Relaxed crystal structures

Co2BPSe6 (P-31m), relaxed in r2SCAN+rVV10:
{"group": "P-31m", "cell": {"a": 5.99, "c": 11.421}, "sites": [["Co", "2c", "1/3", "2/3", 0], ["Co", "2d", "1/3", "2/3", 0.5], ["B", "2e", 0, 0, 0.145], ["P", "2e", 0, 0, 0.3258], ["Se", "6k", 0.3421, 0, 0.1178], ["Se", "6k", 0.3714, 0, 0.6247]]}

Co2BPSe6 (R3), relaxed in r2SCAN+rVV10:
{"group": "R3", "cell": {"a": 5.917, "c": 18.675}, "sites": [["Co", "3a", 0, 0, 0.3342], ["Co", "3a", 0, 0, 0.6666], ["B", "3a", 0, 0, -0.0523], ["P", "3a", 0, 0, 0.0481], ["Se", "9b", 0.3665, 0.0016, 0.0803], ["Se", "9b", -0.3424, -0.0018, -0.0756]]}

Co2BPSe6 (P-1), relaxed in r2SCAN+rVV10:
{"group": "P-1", "cell": {"a": 5.919, "b": 10.243, "c": 7.109, "alpha": 118.56, "beta": 89.95, "gamma": 89.98}, "sites": [["Co", "2i", 0.2478, 0.5828, -0.0019], ["Co", "2i", 0.2477, 0.9152, -0.0048], ["P", "2i", 0.2513, 0.2976, 0.1446], ["B", "2i", 0.2527, 0.1981, -0.156], ["Se", "2i", 0.6189, 0.3299, 0.238], ["Se", "2i", 0.0685, 0.5142, 0.2384], ["Se", "2i", 0.0717, 0.1428, 0.239], ["Se", "2i", -0.0869, 0.1735, -0.2281], ["Se", "2i", 0.4238, 0.3443, -0.2262], ["Se", "2i", 0.4259, 0.0061, -0.2263]]}

Co2BPSe6 (P42nm), relaxed in r2SCAN+rVV10:
{"group": "P4_2nm", "cell": {"a": 5.328, "c": 15.773}, "sites": [["Co", "4b", 0, 0.5, 0], ["P", "2a", 0, 0, 0.1701], ["B", "2a", 0, 0, 0.3451], ["Se", "4c", 0.2518, 0.2518, 0.0901], ["Se", "4c", 0.282, 0.282, 0.7623], ["Se", "4c", 0.2352, 0.2352, 0.412]]}

Co2BPSe6 (Pmn21), relaxed in r2SCAN+rVV10:
{"group": "Pmn2_1", "cell": {"a": 10.557, "b": 6.03, "c": 5.652}, "sites": [["Co", "4b", 0.3274, 0.7548, 0], ["P", "2a", 0, 0.7566, 0.1552], ["B", "2a", 0, 0.7424, 0.8114], ["Se", "2a", 0, 0.1251, 0.2459], ["Se", "2a", 0, 0.4046, 0.7393], ["Se", "4b", 0.1816, 0.6015, 0.2808], ["Se", "4b", 0.1666, 0.8998, 0.7377]]}

Co2BPSe6 (P1), relaxed in r2SCAN+rVV10:
{"group": "P1", "cell": {"a": 6.138, "b": 6.17, "c": 6.649, "alpha": 115.83, "beta": 95.46, "gamma": 119.86}, "sites": [["Co", "1a", 0.3333, 0.6667, 0], ["Co", "1a", 0.6592, 0.3213, -0.0016], ["B", "1a", -0.0584, -0.0918, -0.1262], ["P", "1a", 0.5038, 0.1381, 0.2046], ["Se", "1a", -0.4246, -0.1611, -0.228], ["Se", "1a", -0.1175, -0.4984, -0.2531], ["Se", "1a", 0.2166, 0.1556, -0.2321], ["Se", "1a", 0.1201, 0.1624, 0.2486], ["Se", "1a", 0.1082, 0.5871, 0.2444], ["Se", "1a", -0.3134, -0.2578, 0.2461]]}

Co2BPSe6 (P21/m), relaxed in r2SCAN+rVV10:
{"group": "P2_1/m", "cell": {"a": 5.916, "b": 10.228, "c": 6.622, "beta": 107.7}, "sites": [["Co", "4f", 0.2515, 0.5833, -0.0033], ["P", "2e", 0.2975, 0.25, 0.1447], ["B", "2e", 0.1947, 0.25, -0.1525], ["Se", "2e", -0.0385, 0.25, 0.2377], ["Se", "4f", 0.5105, 0.4359, 0.2367], ["Se", "2e", 0.5084, 0.25, -0.2266], ["Se", "4f", -0.0005, 0.4193, -0.2229]]}

Co2BPSe6 (P21/c), relaxed in r2SCAN+rVV10:
{"group": "P2_1/a", "cell": {"a": 5.914, "b": 20.451, "c": 6.635, "beta": 107.85}, "sites": [["Co", "4e", 0.2538, 0.2916, 0.019], ["Co", "4e", 0.251, -0.0417, -0.0059], ["P", "4e", 0.3011, 0.1236, 0.1552], ["B", "4e", 0.1982, 0.1264, -0.1415], ["Se", "4e", -0.0328, 0.1226, 0.2494], ["Se", "4e", 0.5165, 0.2156, 0.2551], ["Se", "4e", 0.513, 0.0301, 0.2388], ["Se", "4e", 0.5133, 0.1273, -0.214], ["Se", "4e", 0.0044, 0.2114, -0.2057], ["Se", "4e", 0.0007, 0.0422, -0.2195]]}
